Relaxed crystal structures

Sr2SnSe3F2 (Pnma), relaxed in r2SCAN:
{"group": "Pnma", "cell": {"a": 6.154, "b": 19.469, "c": 6.141}, "sites": [["Sr", "8d", 0.2458, 0.0688, 0.0042], ["Sn", "4c", 0.3517, 0.25, 0.4205], ["Se", "4c", 0.263, 0.25, 0.009], ["Se", "8d", 0.2418, 0.1301, 0.5122], ["F", "8d", 0.0013, 0.0007, 0.7465]]}

SrSn3Se4 (R-3m), relaxed in r2SCAN:
{"group": "R-3m", "cell": {"a": 4.317, "c": 42.319}, "sites": [["Sr", "3a", 0, 0, 0], ["Sn", "3b", 0, 0, 0.5], ["Sn", "6c", 0, 0, 0.2479], ["Se", "6c", 0, 0, 0.377], ["Se", "6c", 0, 0, 0.126]]}

Sn5Se7 (P21/m), relaxed in r2SCAN:
{"group": "P2_1/m", "cell": {"a": 22.661, "b": 3.932, "c": 9.484, "beta": 112.03}, "sites": [["Sn", "2e", 0.0758, 0.25, 0.1136], ["Sn", "2e", 0.2339, 0.75, 0.3478], ["Sn", "2e", 0.359, 0.75, 0.0379], ["Sn", "2e", 0.5173, 0.25, 0.2742], ["Sn", "2e", 0.2008, 0.25, 0.8018], ["Se", "2e", 0.1458, 0.75, 0.0496], ["Se", "2e", 1.0061, 0.75, 0.1793], ["Se", "2e", 0.1602, 0.25, 0.403], ["Se", "2e", 0.4291, 0.25, 0.9754], ["Se", "2e", 0.289, 0.25, 0.1008], ["Se", "2e", 0.4433, 0.75, 0.3278], ["Se", "2e", 0.2749, 0.75, 0.748]]}

Sr2F5 (Ibam), relaxed in r2SCAN:
{"group": "Ibam", "cell": {"a": 6.52, "b": 12.836, "c": 4.68}, "sites": [["Sr", "8j", 0.2294, 0.3831, 0], ["F", "4a", 0, 0, 0.25], ["F", "8g", 0, 0.2337, 0.25], ["F", "8j", 0.1442, 0.5771, 0]]}

Sr2F5 (C2/m), relaxed in r2SCAN:
{"group": "C2/m", "cell": {"a": 7.05, "b": 4.069, "c": 16.18, "beta": 93.16}, "sites": [["Sr", "4i", 0.8465, 0, 0.1041], ["Sr", "4i", 0.5396, 0, 0.3117], ["F", "4i", 0.1732, 0, 0.0517], ["F", "4i", 0.5199, 0, 0.1571], ["F", "4i", 0.8662, 0, 0.2587], ["F", "4i", 0.21, 0, 0.3604], ["F", "4i", 0.4206, 0, 0.4674]]}

Sr2F5 (C2/m), relaxed in HSEsol:
{"group": "C2/m", "cell": {"a": 6.95, "b": 4.009, "c": 16.745, "beta": 92.91}, "sites": [["Sr", "4i", 0.8456, 0, 0.1001], ["Sr", "4i", 0.5368, 0, 0.2995], ["F", "4i", 0.1727, 0, 0.0494], ["F", "4i", 0.5186, 0, 0.1514], ["F", "4i", 0.8637, 0, 0.2482], ["F", "4i", 0.209, 0, 0.3484], ["F", "4i", 0.4287, 0, 0.4696]]}

Sn3Se4 (Pbam), relaxed in r2SCAN:
{"group": "Pbam", "cell": {"a": 8.9, "b": 12.18, "c": 3.979}, "sites": [["Sn", "2a", 0, 0, 0], ["Sn", "4h", 0.0349, 0.2815, 0.5], ["Se", "4h", 0.1813, 0.0802, 0.5], ["Se", "4g", 0.8538, 0.1927, 0]]}
